Relaxed structures: I-42d SiO2(101) on Pnna BiNbO4(010)

4 cells of SiO2(101) on 3 of BiNbO4(010), with [010] along [001]; the film is strained by +1.9% and −3.0% in the plane and +0.5% along its normal. The learned potential PET-MAD placed the film on the substrate, for up to three pairs of terminations. DFT then relaxed up to 6 Å on each side of the interface, with the rest of the substrate held and the rest of the film rigid, and the same atoms of each slab alone.

The interface (24 Bi, 24 Nb, 176 O and 40 Si atoms), relaxed in r2SCAN+rVV10:
264
Lattice="4.9798 0 0 0 17.0416 0 0 0 57.6" pbc="T T F"
Bi 3.579 4.158 6.711
Bi 3.579 9.838 6.711
Bi 3.579 15.519 6.711
O 4.368 2.336 7.287
O 4.368 8.016 7.287
O 4.368 13.697 7.287
O 0.292 5.044 7.431
O 0.292 10.724 7.431
O 0.292 16.405 7.431
O 2.464 0.698 8.49
O 2.586 3.715 8.507
O 2.464 6.378 8.49
O 2.586 9.396 8.507
O 2.464 12.059 8.49
O 2.586 15.076 8.507
Nb 3.707 1.892 9.056
Nb 3.707 7.573 9.056
Nb 3.707 13.253 9.056
Nb 1.115 4.854 9.17
Nb 1.115 10.535 9.17
Nb 1.115 16.215 9.17
O 4.965 0.695 9.839
O 0.068 3.488 9.81
O 4.965 6.376 9.839
O 0.068 9.169 9.81
O 4.965 12.056 9.839
O 0.068 14.849 9.81
O 2.889 2.359 10.826
O 2.889 8.04 10.826
O 2.889 13.72 10.826
O 2.036 5.189 10.927
O 2.036 10.87 10.927
O 2.036 16.55 10.927
Bi 1.369 1.42 12.02
Bi 3.611 4.26 12.02
Bi 1.369 7.101 12.02
Bi 3.611 9.941 12.02
Bi 1.369 12.781 12.02
Bi 3.611 15.621 12.02
O 2.907 0.469 13.174
O 2.073 3.309 13.174
O 2.907 6.15 13.174
O 2.073 8.99 13.174
O 2.907 11.83 13.174
O 2.073 14.671 13.174
O 0.025 2.041 14.268
O 4.955 4.881 14.268
O 0.025 7.722 14.268
O 4.955 10.562 14.268
O 0.025 13.402 14.268
O 4.955 16.242 14.268
Nb 3.735 0.859 14.938
Nb 1.245 3.699 14.938
Nb 3.735 6.54 14.938
Nb 1.245 9.38 14.938
Nb 3.735 12.22 14.938
Nb 1.245 15.06 14.938
O 2.465 2.041 15.608
O 2.515 4.881 15.608
O 2.465 7.722 15.608
O 2.515 10.562 15.608
O 2.465 13.402 15.608
O 2.515 16.242 15.608
O 4.563 0.469 16.702
O 0.417 3.309 16.702
O 4.563 6.15 16.702
O 0.417 8.99 16.702
O 4.563 11.83 16.702
O 0.417 14.671 16.702
Bi 1.121 1.42 17.856
Bi 3.859 4.26 17.856
Bi 1.121 7.101 17.856
Bi 3.859 9.941 17.856
Bi 1.121 12.781 17.856
Bi 3.859 15.621 17.856
O 4.563 2.371 19.01
O 0.417 5.211 19.01
O 4.563 8.051 19.01
O 0.417 10.892 19.01
O 4.563 13.732 19.01
O 0.417 16.572 19.01
O 2.465 0.799 20.104
O 2.515 3.639 20.104
O 2.465 6.48 20.104
O 2.515 9.32 20.104
O 2.465 12.16 20.104
O 2.515 15 20.104
Nb 3.735 1.981 20.774
Nb 1.245 4.821 20.774
Nb 3.735 7.662 20.774
Nb 1.245 10.502 20.774
Nb 3.735 13.342 20.774
Nb 1.245 16.182 20.774
O 0.025 0.799 21.444
O 4.955 3.639 21.444
O 0.025 6.48 21.444
O 4.955 9.32 21.444
O 0.025 12.16 21.444
O 4.955 15 21.444
O 2.907 2.371 22.539
O 2.073 5.211 22.539
O 2.907 8.051 22.539
O 2.073 10.892 22.539
O 2.907 13.732 22.539
O 2.073 16.572 22.539
Bi 1.369 1.42 23.692
Bi 3.611 4.26 23.692
Bi 1.369 7.101 23.692
Bi 3.611 9.941 23.692
Bi 1.369 12.781 23.692
Bi 3.611 15.621 23.692
O 2.892 0.474 24.812
O 2.024 3.369 24.814
O 2.903 6.127 24.81
O 2.918 11.838 24.823
O 2.095 9.009 24.899
O 2.058 14.701 24.902
O 4.796 2.145 25.799
O 4.785 4.747 25.927
O 0.022 7.68 25.957
O 4.83 10.42 25.977
O 0.06 13.349 25.972
O 4.846 16.271 26.147
Nb 1.249 3.631 26.494
Nb 3.89 12.039 26.543
Nb 3.792 6.44 26.621
Nb 3.69 0.902 26.659
Nb 1.276 9.283 26.737
Nb 1.229 15.094 26.71
O 2.276 4.898 27.249
O 2.472 7.682 27.241
O 2.544 13.358 27.219
O 2.162 2.002 27.264
O 2.407 16.37 27.314
O 2.248 10.801 27.405
O 4.646 6.015 28.249
O 4.577 1.107 28.284
O 0.555 8.877 28.407
O 4.584 11.848 28.378
O 0.695 14.487 28.466
Bi 1.47 12.539 28.818
Bi 1.121 7.052 29.276
Bi 1.337 0.76 29.366
O 1.416 2.77 30.185
O 4.428 7.596 30.499
O 4.727 16.831 30.588
Si 1.425 3.307 31.687
Si 1.706 12.071 31.778
O 0.406 4.571 31.919
Si 3.82 7.694 31.935
O 2.381 8.486 31.886
Si 3.976 16.458 31.913
O 2.495 0.132 31.99
O 0.708 13.276 32.084
O 3.226 12.308 32.189
O 3.597 14.867 32.152
O 2.892 3.74 32.262
O 1.109 10.689 32.256
O 3.445 6.273 32.593
O 0.888 2.128 32.682
Si 4.202 13.521 32.729
Si 4.017 4.777 32.763
O 4.838 8.496 32.947
Si 1.312 9.165 32.865
Si 1.347 0.633 33.031
O 0.003 16.77 33.169
O 4.379 4.664 34.35
O 4.355 13.377 34.327
O 1.921 9.216 34.363
O 2.064 0.57 34.465
Si 1.446 0.641 35.936
Si 3.936 4.878 35.878
Si 1.44 9.162 35.906
Si 3.93 13.421 35.897
O 0.232 1.692 36.026
O 2.731 5.957 36.02
O 0.232 10.227 36.028
O 2.713 14.467 36.014
O 3.353 3.482 36.423
O 0.863 7.743 36.423
O 3.353 12.003 36.423
O 0.863 16.263 36.423
O 2.714 1.018 36.831
O 0.224 5.278 36.831
O 2.714 9.539 36.831
O 0.224 13.799 36.831
Si 3.934 2.07 36.932
Si 1.445 6.33 36.932
Si 3.934 10.591 36.932
Si 1.445 14.851 36.932
O 4.437 2.16 38.46
O 1.947 6.421 38.46
O 4.437 10.681 38.46
O 1.947 14.941 38.46
Si 3.934 2.256 39.989
Si 1.444 6.516 39.989
Si 3.934 10.777 39.989
Si 1.444 15.037 39.989
O 2.714 3.307 40.088
O 0.224 7.568 40.088
O 2.714 11.828 40.088
O 0.224 16.089 40.088
O 3.353 0.845 40.502
O 0.863 5.106 40.502
O 3.353 9.366 40.502
O 0.863 13.627 40.502
O 0.224 2.642 40.91
O 2.714 6.902 40.91
O 0.224 11.162 40.91
O 2.714 15.423 40.91
Si 1.445 3.693 41.011
Si 3.934 7.954 41.011
Si 1.445 12.214 41.011
Si 3.934 16.475 41.011
O 1.947 3.784 42.539
O 4.437 8.044 42.539
O 1.947 12.305 42.539
O 4.437 16.565 42.539
Si 1.444 3.879 44.068
Si 3.934 8.14 44.068
Si 1.444 12.4 44.068
Si 3.934 16.66 44.068
O 2.714 0.67 44.167
O 0.224 4.931 44.167
O 2.714 9.191 44.167
O 0.224 13.452 44.167
O 0.863 2.469 44.581
O 3.353 6.729 44.581
O 0.863 10.99 44.581
O 3.353 15.25 44.581
O 0.224 0.005 44.99
O 2.714 4.265 44.99
O 0.224 8.525 44.99
O 2.714 12.786 44.99
Si 1.445 1.057 45.09
Si 3.934 5.317 45.09
Si 1.445 9.577 45.09
Si 3.934 13.838 45.09
O 1.933 1.156 46.64
O 4.431 5.34 46.624
O 1.933 9.677 46.64
O 4.431 13.861 46.624
Si 1.445 0.966 48.16
Si 3.97 5.489 48.166
Si 1.445 9.486 48.16
Si 3.97 14.009 48.166
O 2.703 6.438 48.28
O 2.703 14.959 48.28
O 0.355 2.177 48.456
O 0.355 10.698 48.456
O 3.348 3.971 48.604
O 0.806 8.122 48.57
O 3.348 12.492 48.604
O 0.806 16.642 48.57
Si 3.83 2.504 48.71
Si 3.83 11.025 48.71
O 2.781 1.387 49.043
O 2.781 9.907 49.043
O 0.275 5.68 49.085
O 0.275 14.201 49.085
Si 1.476 6.785 49.367
Si 1.476 15.306 49.367
O 1.951 7.046 50.801
O 1.951 15.567 50.801

The strained slab of I-42d SiO2(101) alone (80 O and 40 Si atoms), relaxed in r2SCAN+rVV10:
120
Lattice="4.9798 0 0 0 17.0416 0 0 0 33.6" pbc="T T F"
O 4.633 7.625 6.597
O 4.634 16.148 6.598
Si 3.983 7.705 7.968
Si 3.982 16.226 7.969
O 2.683 0.177 8.236
O 2.685 8.699 8.237
O 0.42 4.57 8.321
O 0.42 13.091 8.321
Si 1.442 3.406 8.536
Si 1.443 11.927 8.536
O 0.884 1.975 8.678
O 3.341 6.287 8.656
O 0.885 10.496 8.678
O 3.341 14.807 8.656
O 2.956 3.706 8.769
O 2.956 12.227 8.769
Si 4.003 4.952 9.11
Si 4.003 13.473 9.11
Si 1.423 0.44 9.153
O 0.106 8.072 9.206
Si 1.424 8.961 9.152
O 0.104 16.594 9.208
O 1.947 0.65 10.681
O 4.394 4.801 10.666
O 1.947 9.171 10.681
O 4.394 13.322 10.666
Si 1.431 0.66 12.197
Si 3.917 4.917 12.213
Si 1.431 9.181 12.197
Si 3.917 13.438 12.213
O 0.222 1.73 12.318
O 2.698 5.967 12.3
O 0.222 10.25 12.318
O 2.698 14.487 12.3
O 3.34 3.505 12.718
O 0.85 7.765 12.718
O 3.34 12.025 12.718
O 0.85 16.286 12.718
O 2.701 1.04 13.127
O 0.211 5.301 13.127
O 2.701 9.561 13.127
O 0.211 13.822 13.127
Si 3.921 2.092 13.227
Si 1.431 6.353 13.227
Si 3.921 10.613 13.227
Si 1.431 14.873 13.227
O 4.424 2.183 14.756
O 1.934 6.443 14.756
O 4.424 10.703 14.756
O 1.934 14.964 14.756
Si 3.921 2.278 16.284
Si 1.431 6.538 16.284
Si 3.921 10.799 16.284
Si 1.431 15.059 16.284
O 2.7 3.33 16.384
O 0.21 7.59 16.384
O 2.7 11.851 16.384
O 0.21 16.111 16.384
O 3.34 0.868 16.797
O 0.85 5.128 16.797
O 3.34 9.388 16.797
O 0.85 13.649 16.797
O 0.211 2.664 17.206
O 2.701 6.924 17.206
O 0.211 11.185 17.206
O 2.701 15.445 17.206
Si 1.431 3.716 17.306
Si 3.921 7.976 17.306
Si 1.431 12.237 17.306
Si 3.921 16.497 17.306
O 1.934 3.806 18.835
O 4.424 8.066 18.835
O 1.934 12.327 18.835
O 4.424 16.587 18.835
Si 1.431 3.901 20.363
Si 3.921 8.162 20.363
Si 1.431 12.422 20.363
Si 3.921 16.683 20.363
O 2.7 0.693 20.463
O 0.21 4.953 20.463
O 2.7 9.214 20.463
O 0.21 13.474 20.463
O 0.85 2.491 20.876
O 3.34 6.752 20.876
O 0.85 11.012 20.876
O 3.34 15.272 20.876
O 0.211 0.027 21.285
O 2.701 4.287 21.285
O 0.211 8.548 21.285
O 2.701 12.808 21.285
Si 1.431 1.079 21.385
Si 3.921 5.339 21.385
Si 1.431 9.6 21.385
Si 3.921 13.86 21.385
O 1.92 1.179 22.935
O 4.417 5.362 22.919
O 1.92 9.699 22.935
O 4.417 13.883 22.919
Si 1.432 0.988 24.455
Si 3.957 5.511 24.462
Si 1.432 9.509 24.455
Si 3.957 14.032 24.462
O 2.69 6.46 24.576
O 2.69 14.981 24.576
O 0.341 2.2 24.752
O 0.341 10.72 24.752
O 3.334 3.993 24.899
O 0.792 8.144 24.865
O 3.334 12.514 24.899
O 0.792 16.665 24.865
Si 3.817 2.526 25.005
Si 3.817 11.047 25.005
O 2.768 1.409 25.338
O 2.768 9.93 25.338
O 0.261 5.702 25.381
O 0.261 14.223 25.381
Si 1.462 6.807 25.662
Si 1.462 15.328 25.662
O 1.938 7.069 27.097
O 1.938 15.589 27.097

The interface (24 Bi, 24 Nb, 176 O and 40 Si atoms), relaxed in r2SCAN+rVV10:
264
Lattice="4.9798 0 0 0 17.0416 0 0 0 60.48" pbc="T T F"
Bi 3.579 4.158 7.322
Bi 3.579 9.838 7.322
Bi 3.579 15.519 7.322
O 4.368 2.336 7.898
O 4.368 8.016 7.898
O 4.368 13.697 7.898
O 0.292 5.044 8.042
O 0.292 10.724 8.042
O 0.292 16.405 8.042
O 2.464 0.698 9.101
O 2.586 3.715 9.118
O 2.464 6.378 9.101
O 2.586 9.396 9.118
O 2.464 12.059 9.101
O 2.586 15.076 9.118
Nb 3.707 1.892 9.666
Nb 3.707 7.573 9.666
Nb 3.707 13.253 9.666
Nb 1.115 4.854 9.781
Nb 1.115 10.535 9.781
Nb 1.115 16.215 9.781
O 4.965 0.695 10.45
O 0.068 3.488 10.421
O 4.965 6.376 10.45
O 0.068 9.169 10.421
O 4.965 12.056 10.45
O 0.068 14.849 10.421
O 2.889 2.359 11.437
O 2.889 8.04 11.437
O 2.889 13.72 11.437
O 2.036 5.189 11.537
O 2.036 10.87 11.537
O 2.036 16.55 11.537
Bi 1.369 1.42 12.631
Bi 3.611 4.26 12.631
Bi 1.369 7.101 12.631
Bi 3.611 9.941 12.631
Bi 1.369 12.781 12.631
Bi 3.611 15.621 12.631
O 2.907 0.469 13.785
O 2.073 3.309 13.785
O 2.907 6.15 13.785
O 2.073 8.99 13.785
O 2.907 11.83 13.785
O 2.073 14.671 13.785
O 0.025 2.041 14.879
O 4.955 4.881 14.879
O 0.025 7.722 14.879
O 4.955 10.562 14.879
O 0.025 13.402 14.879
O 4.955 16.242 14.879
Nb 3.735 0.859 15.549
Nb 1.245 3.699 15.549
Nb 3.735 6.54 15.549
Nb 1.245 9.38 15.549
Nb 3.735 12.22 15.549
Nb 1.245 15.06 15.549
O 2.465 2.041 16.219
O 2.515 4.881 16.219
O 2.465 7.722 16.219
O 2.515 10.562 16.219
O 2.465 13.402 16.219
O 2.515 16.242 16.219
O 4.563 0.469 17.313
O 0.417 3.309 17.313
O 4.563 6.15 17.313
O 0.417 8.99 17.313
O 4.563 11.83 17.313
O 0.417 14.671 17.313
Bi 1.121 1.42 18.467
Bi 3.859 4.26 18.467
Bi 1.121 7.101 18.467
Bi 3.859 9.941 18.467
Bi 1.121 12.781 18.467
Bi 3.859 15.621 18.467
O 4.563 2.371 19.621
O 0.417 5.211 19.621
O 4.563 8.051 19.621
O 0.417 10.892 19.621
O 4.563 13.732 19.621
O 0.417 16.572 19.621
O 2.465 0.799 20.715
O 2.515 3.639 20.715
O 2.465 6.48 20.715
O 2.515 9.32 20.715
O 2.465 12.16 20.715
O 2.515 15 20.715
Nb 3.735 1.981 21.385
Nb 1.245 4.821 21.385
Nb 3.735 7.662 21.385
Nb 1.245 10.502 21.385
Nb 3.735 13.342 21.385
Nb 1.245 16.182 21.385
O 0.025 0.799 22.055
O 4.955 3.639 22.055
O 0.025 6.48 22.055
O 4.955 9.32 22.055
O 0.025 12.16 22.055
O 4.955 15 22.055
O 2.907 2.371 23.149
O 2.073 5.211 23.149
O 2.907 8.051 23.149
O 2.073 10.892 23.149
O 2.907 13.732 23.149
O 2.073 16.572 23.149
Bi 1.369 1.42 24.303
Bi 3.611 4.26 24.303
Bi 1.369 7.101 24.303
Bi 3.611 9.941 24.303
Bi 1.369 12.781 24.303
Bi 3.611 15.621 24.303
O 2.932 0.474 25.404
O 2.935 6.143 25.397
O 2.942 11.842 25.403
O 2.09 3.331 25.514
O 2.083 9.016 25.491
O 2.083 14.701 25.493
O 0.112 1.95 26.525
O 0.105 7.644 26.503
O 0.082 13.337 26.528
O 4.785 16.079 26.549
O 4.792 4.707 26.558
O 4.814 10.413 26.577
Nb 3.884 0.726 27.142
Nb 3.88 6.429 27.151
Nb 3.875 12.08 27.177
Nb 1.244 3.688 27.322
Nb 1.268 9.358 27.34
Nb 1.244 15.034 27.289
O 2.562 2.033 27.79
O 2.555 7.709 27.764
O 2.532 13.4 27.78
O 2.303 10.777 27.929
O 2.234 16.511 27.938
O 2.26 5.12 27.955
O 4.604 0.459 28.916
O 4.638 6.142 28.887
O 4.629 11.875 28.939
O 0.646 3.077 29.008
O 0.651 8.781 29.022
O 0.627 14.516 28.984
Bi 1.505 1.142 29.427
Bi 1.502 6.829 29.497
Bi 1.466 12.659 29.539
O 0.511 13.699 31.697
O 0.618 5.675 31.765
Si 0.374 5.004 33.095
Si 0.258 13.278 33.127
O 3.832 4.482 33.535
O 1.255 3.619 33.564
O 3.692 12.886 33.603
O 1.112 11.931 33.724
Si 2.722 3.559 34.116
Si 2.604 11.947 34.215
O 0.719 14.359 34.349
O 0.763 5.947 34.447
O 3.188 2.081 34.562
O 3.131 10.488 34.644
O 2.464 4.463 35.868
Si 1.175 5.65 35.926
O 2.367 12.938 35.896
Si 1.105 14.174 35.86
O 4.734 0.275 35.955
Si 3.591 1.417 35.983
O 4.91 8.86 35.953
Si 3.693 9.918 36.047
O 1.64 15.507 36.587
O 2.24 0.95 36.718
O 1.705 6.955 36.7
O 4.943 5.101 36.848
O 4.241 11.232 36.832
O 4.838 13.721 36.789
O 4.184 2.651 36.859
O 2.425 9.391 36.889
Si 1.015 16.976 36.931
Si 3.671 4.154 37.034
Si 1.126 8.449 36.981
Si 3.633 12.7 37.018
O 0.477 0.096 38.458
O 2.966 4.356 38.458
O 0.477 8.617 38.458
O 2.966 12.877 38.458
Si 0.979 0 39.986
Si 3.469 4.261 39.986
Si 0.979 8.521 39.986
Si 3.469 12.782 39.986
O 4.69 3.209 40.086
O 2.2 7.47 40.086
O 4.69 11.73 40.086
O 2.2 15.99 40.086
O 1.561 1.411 40.5
O 4.051 5.671 40.5
O 1.561 9.932 40.5
O 4.051 14.192 40.5
O 2.2 3.875 40.908
O 4.69 8.135 40.908
O 2.2 12.396 40.908
O 4.69 16.656 40.908
Si 0.979 2.823 41.008
Si 3.469 7.083 41.008
Si 0.979 11.344 41.008
Si 3.469 15.604 41.008
O 0.477 2.733 42.537
O 2.966 6.993 42.537
O 0.477 11.254 42.537
O 2.966 15.514 42.537
Si 0.979 2.637 44.065
Si 3.469 6.898 44.065
Si 0.979 11.158 44.065
Si 3.469 15.418 44.065
O 2.2 1.586 44.165
O 4.69 5.846 44.165
O 2.2 10.107 44.165
O 4.69 14.367 44.165
O 1.561 4.048 44.579
O 4.051 8.308 44.579
O 1.561 12.568 44.579
O 4.051 16.829 44.579
O 4.69 2.252 44.987
O 2.2 6.512 44.987
O 4.69 10.772 44.987
O 2.2 15.033 44.987
Si 3.469 1.2 45.087
Si 0.979 5.46 45.087
Si 3.469 9.72 45.087
Si 0.979 13.981 45.087
O 2.966 1.109 46.616
O 0.477 5.37 46.616
O 2.966 9.63 46.616
O 0.477 13.89 46.616
Si 1.228 5.567 48.023
Si 1.228 14.088 48.023
Si 3.553 1.286 48.102
Si 3.553 9.807 48.102
O 4.816 0.31 48.227
O 2.512 4.642 48.225
O 1.725 7.07 48.249
O 4.816 8.83 48.227
O 2.512 13.163 48.225
O 1.725 15.591 48.249
O 4.202 2.757 48.349
O 4.202 11.278 48.349
Si 1.122 8.35 49.045
Si 1.122 16.871 49.045
O 2.319 0.923 49.122
Si 3.722 4.07 49.136
O 2.319 9.443 49.122
Si 3.722 12.591 49.136
O 0.053 5.236 49.222
O 0.053 13.757 49.222
O 0.505 7.763 50.444
O 0.505 16.284 50.444
O 3.35 3.687 50.62
O 3.35 12.208 50.62
Si 0.526 6.215 50.902
Si 0.526 14.736 50.902
O 2.032 5.806 51.053
O 2.032 14.327 51.053
Si 3.007 4.718 51.899
O 4.401 5.629 51.852
Si 3.007 13.239 51.899
O 4.401 14.15 51.852
O 2.447 4.148 53.194
O 2.447 12.669 53.194

The strained slab of I-42d SiO2(101) alone (80 O and 40 Si atoms), relaxed in r2SCAN+rVV10:
120
Lattice="4.9798 0 0 0 17.0416 0 0 0 34.56" pbc="T T F"
O 0.572 5.418 6.533
O 0.564 13.934 6.53
Si 0.303 4.903 7.92
Si 0.302 13.421 7.919
O 3.744 4.432 8.407
O 3.745 12.95 8.412
O 1.148 3.515 8.493
O 1.147 12.034 8.492
Si 2.642 3.485 8.952
Si 2.641 12.004 8.954
O 0.707 5.904 9.241
O 0.709 14.423 9.238
O 3.133 2.026 9.429
O 3.129 10.545 9.433
O 2.392 4.48 10.74
Si 1.118 5.665 10.729
O 2.385 12.995 10.742
Si 1.117 14.187 10.728
O 4.784 0.32 10.807
O 4.792 8.846 10.805
Si 3.611 1.43 10.851
Si 3.615 9.951 10.852
O 1.647 6.993 11.477
O 1.646 15.514 11.476
O 2.3 0.94 11.645
O 4.183 2.71 11.671
O 4.871 5.18 11.677
O 2.308 9.457 11.652
O 4.185 11.235 11.668
O 4.867 13.706 11.674
Si 1.048 8.47 11.793
Si 1.044 16.99 11.792
Si 3.625 4.198 11.857
Si 3.623 12.722 11.856
O 0.466 0.102 13.304
O 2.956 4.362 13.304
O 0.466 8.623 13.304
O 2.956 12.883 13.304
Si 0.969 0.006 14.832
Si 3.459 4.267 14.832
Si 0.969 8.527 14.832
Si 3.459 12.787 14.832
O 4.679 3.215 14.932
O 2.189 7.475 14.932
O 4.679 11.736 14.932
O 2.189 15.996 14.932
O 1.55 1.417 15.345
O 4.04 5.677 15.345
O 1.55 9.937 15.345
O 4.04 14.198 15.345
O 2.189 3.881 15.754
O 4.679 8.141 15.754
O 2.189 12.402 15.754
O 4.679 16.662 15.754
Si 0.969 2.829 15.854
Si 3.458 7.089 15.854
Si 0.969 11.35 15.854
Si 3.458 15.61 15.854
O 0.466 2.739 17.383
O 2.956 6.999 17.383
O 0.466 11.259 17.383
O 2.956 15.52 17.383
Si 0.969 2.643 18.911
Si 3.459 6.903 18.911
Si 0.969 11.164 18.911
Si 3.459 15.424 18.911
O 2.189 1.591 19.011
O 4.679 5.852 19.011
O 2.189 10.112 19.011
O 4.679 14.373 19.011
O 1.55 4.053 19.425
O 4.04 8.314 19.425
O 1.55 12.574 19.425
O 4.04 16.835 19.425
O 4.679 2.257 19.833
O 2.189 6.518 19.833
O 4.679 10.778 19.833
O 2.189 15.039 19.833
Si 3.458 1.205 19.933
Si 0.969 5.466 19.933
Si 3.458 9.726 19.933
Si 0.969 13.986 19.933
O 2.956 1.115 21.462
O 0.466 5.375 21.462
O 2.956 9.636 21.462
O 0.466 13.896 21.462
Si 3.542 1.292 22.948
Si 1.218 5.573 22.869
Si 3.542 9.813 22.948
Si 1.218 14.093 22.869
O 4.806 0.316 23.073
O 2.501 4.648 23.071
O 1.714 7.076 23.095
O 4.806 8.836 23.073
O 2.501 13.169 23.071
O 1.714 15.597 23.095
O 4.191 2.763 23.195
O 4.191 11.284 23.195
Si 1.112 8.356 23.89
Si 1.112 16.877 23.89
O 2.309 0.928 23.968
Si 3.711 4.076 23.982
O 2.309 9.449 23.968
Si 3.711 12.597 23.982
O 0.043 5.242 24.068
O 0.043 13.762 24.068
O 0.495 7.769 25.29
O 0.495 16.289 25.29
O 3.339 3.693 25.466
O 3.339 12.213 25.466
Si 0.515 6.221 25.748
Si 0.515 14.741 25.748
O 2.022 5.812 25.899
O 2.022 14.333 25.899
Si 2.996 4.724 26.745
O 4.39 5.635 26.697
Si 2.996 13.245 26.745
O 4.39 14.155 26.697
O 2.436 4.154 28.04
O 2.436 12.675 28.04
